Relaxed point defects in Mg3NAs (Pm-3m)

Each is one defect in a periodic cell, named by the atoms that it adds and removes. Nearby atoms may have rearranged, and its site needn't be the most stable one. Unless it was free, the lattice is the bulk crystal's, which may come from another functional.

Se in place of one N atom (As26Mg78N25Se, charge +1), relaxed in r2SCAN+rVV10:
130
Lattice="12.5855 4.1952 0 0 12.5855 -4.1952 4.1952 0 12.5855" pbc="T T T"
Mg 2.109 8.332 -2.124
N 2.101 10.358 -2.103
Mg 4.214 10.421 -2.101
N 6.3 10.479 -2.1
Mg 8.394 10.452 -2.095
N 10.484 10.486 -2.093
Mg 12.578 10.468 -2.092
Mg 2.076 12.317 -2.113
Mg 6.382 12.561 -2.102
Mg 10.476 12.574 -2.087
Mg 12.579 14.591 -2.102
Mg 8.45 14.67 -2.096
N 10.507 14.677 -2.095
Mg 2.101 2.106 -0.267
As 0.002 0.005 -0.001
As 4.196 4.193 -0.001
As 8.39 4.195 -0.006
Mg 6.267 6.29 -0.006
Mg 10.411 6.298 -0.004
Mg 2.091 6.354 -0.013
As 4.202 8.39 -0.002
As 8.377 8.399 -0.002
As 12.585 8.391 0.005
Mg 2.103 10.428 0.014
Mg 6.288 10.487 -0.003
Mg 10.489 10.493 0.004
As 4.193 12.589 -0.003
As 8.401 12.583 0.003
As 12.578 12.586 0.001
Mg 10.513 14.69 0.007
Se 2.099 2.097 2.1
Mg 4.463 2.063 2.076
N 6.422 2.093 2.092
Mg 6.339 4.209 2.093
Mg 10.445 4.186 2.103
Mg 2.108 4.464 2.113
N 6.272 6.302 2.097
Mg 8.33 6.311 2.099
N 10.358 6.302 2.104
Mg 12.318 6.339 2.113
N 2.093 6.424 2.103
Mg 4.2 6.381 2.102
Mg 6.301 8.406 2.09
Mg 10.395 8.42 2.104
Mg 2.089 8.451 2.126
N 2.098 10.509 2.106
Mg 4.2 10.514 2.092
N 6.294 10.494 2.094
Mg 8.383 10.528 2.096
N 10.478 10.502 2.101
Mg 12.564 10.562 2.102
Mg 6.287 12.586 2.073
Mg 10.472 12.598 2.1
N 10.491 14.688 2.1
Mg 12.583 14.707 2.098
Mg 6.365 2.097 4.199
As 4.189 4.195 4.197
As 8.389 4.198 4.203
As 12.585 4.199 4.199
Mg 6.27 6.292 4.197
Mg 10.403 6.297 4.218
As 4.196 8.406 4.201
As 8.378 8.397 4.199
As 12.583 8.399 4.197
Mg 6.294 10.475 4.185
Mg 10.486 10.493 4.2
Mg 14.678 10.565 4.222
As 4.195 12.579 4.196
As 8.398 12.586 4.183
As 12.584 12.597 4.203
Mg 10.516 14.684 4.19
Mg 14.693 14.681 4.209
Mg 2.08 2.108 4.465
Mg 6.298 12.567 6.218
N 6.299 2.101 6.273
Mg 8.402 2.108 6.293
Mg 6.288 4.203 6.269
Mg 10.484 4.2 6.293
Mg 4.191 6.292 6.293
N 6.287 6.297 6.29
Mg 8.378 6.297 6.313
N 10.475 6.298 6.301
Mg 6.289 8.387 6.26
Mg 10.485 8.397 6.293
Mg 4.197 10.493 6.294
N 6.295 10.482 6.281
Mg 8.394 10.489 6.29
N 10.487 10.49 6.293
Mg 12.58 10.491 6.295
N 14.679 10.498 6.306
Mg 10.488 12.583 6.294
Mg 14.686 12.592 6.325
N 10.5 14.681 6.285
Mg 12.597 14.682 6.271
N 14.686 14.682 6.297
Mg 4.206 2.105 6.356
Mg 14.679 4.192 6.372
Mg 12.558 6.3 6.371
N 14.675 6.3 6.425
Mg 14.676 8.414 6.377
Mg 6.321 2.092 8.331
As 4.193 4.207 8.392
As 8.395 4.197 8.379
As 12.581 4.195 8.4
Mg 6.281 6.3 8.377
Mg 10.455 6.294 8.396
As 4.193 8.378 8.386
As 8.395 8.382 8.383
As 12.575 8.393 8.404
Mg 6.297 10.411 8.364
Mg 10.487 10.488 8.386
Mg 14.679 10.508 8.402
As 8.391 12.582 8.388
As 12.597 12.583 8.386
Mg 10.576 14.681 8.368
Mg 14.702 14.687 8.39
Mg 14.653 6.298 8.451
Mg 4.181 2.095 10.422
N 6.298 2.095 10.358
Mg 8.416 2.094 10.418
Mg 6.295 4.202 10.403
Mg 10.49 4.194 10.489
Mg 14.686 4.191 10.513
N 6.291 6.274 10.48
Mg 8.391 6.27 10.489
N 10.483 6.29 10.486
Mg 12.571 6.286 10.487
N 14.674 6.294 10.509
Mg 10.498 8.382 10.486
Mg 14.686 8.394 10.51

Se in place of one N atom (As12Mg36N11Se, atomic moments summing to 0.2 μB), relaxed in HSE06:
60
Lattice="4.1952 8.3903 4.1952 4.1952 4.1952 -8.3903 -4.1952 8.3903 -4.1952" pbc="T T T"
N 2.068 10.383 -10.481
Mg 1.672 12.318 -10.434
Mg 2.31 6.3 -8.388
As -0.009 8.402 -8.381
As 4.172 8.41 -8.405
Mg 1.955 10.394 -8.365
Mg -1.865 10.552 -8.419
As -0.021 12.58 -8.359
As 4.185 12.569 -8.387
Mg 2.456 14.746 -8.134
Mg 4.207 10.284 -6.454
Mg -1.886 8.386 -6.391
N -2.135 10.484 -6.394
Mg 0.004 14.481 -6.432
Mg 4.166 18.536 -6.427
Mg 2.304 4.204 -6.303
N 2.007 6.3 -6.288
Mg 1.762 8.407 -6.261
N 2.096 10.477 -6.273
Mg 2.273 12.568 -6.283
Mg 6.052 12.624 -6.283
N 2.115 14.687 -6.192
Mg 1.87 16.787 -6.195
Mg -0.02 10.682 -6.097
Mg 3.939 6.662 -6.004
Mg 4.213 14.853 -5.977
Mg -2.557 10.43 -4.468
As -0.049 8.311 -4.255
Mg -1.994 6.26 -4.206
Mg 1.821 6.268 -4.181
Mg 2.415 10.519 -4.211
Mg 6.154 10.534 -4.182
As 0.011 12.608 -4.209
As 4.201 12.599 -4.193
As 8.35 12.561 -4.187
Mg 1.893 14.615 -4.163
As 4.236 8.445 -4.147
Mg 0.252 10.132 -2.451
Mg 4.15 14.478 -2.25
Mg -1.88 4.157 -2.12
Mg 1.907 4.213 -2.116
N 2.085 6.303 -2.112
Mg 2.421 8.371 -2.13
Se -2.094 10.488 -2.113
N 2.178 10.48 -2.11
N 6.301 10.491 -2.09
Mg 1.877 12.581 -2.085
Mg -1.689 12.854 -2.128
N 2.07 14.684 -2.099
Mg -0.031 6.492 -1.959
Mg 0.009 15.031 -1.987
Mg 4.227 10.695 -1.906
Mg 2.204 6.383 -0.025
As 4.188 8.371 -0.022
Mg 1.832 10.468 -0.018
As 0.021 12.593 -0.012
As 4.176 12.588 -0.005
Mg 4.151 10.333 1.725
N 2.102 6.398 2.089
N 2.087 10.487 2.087
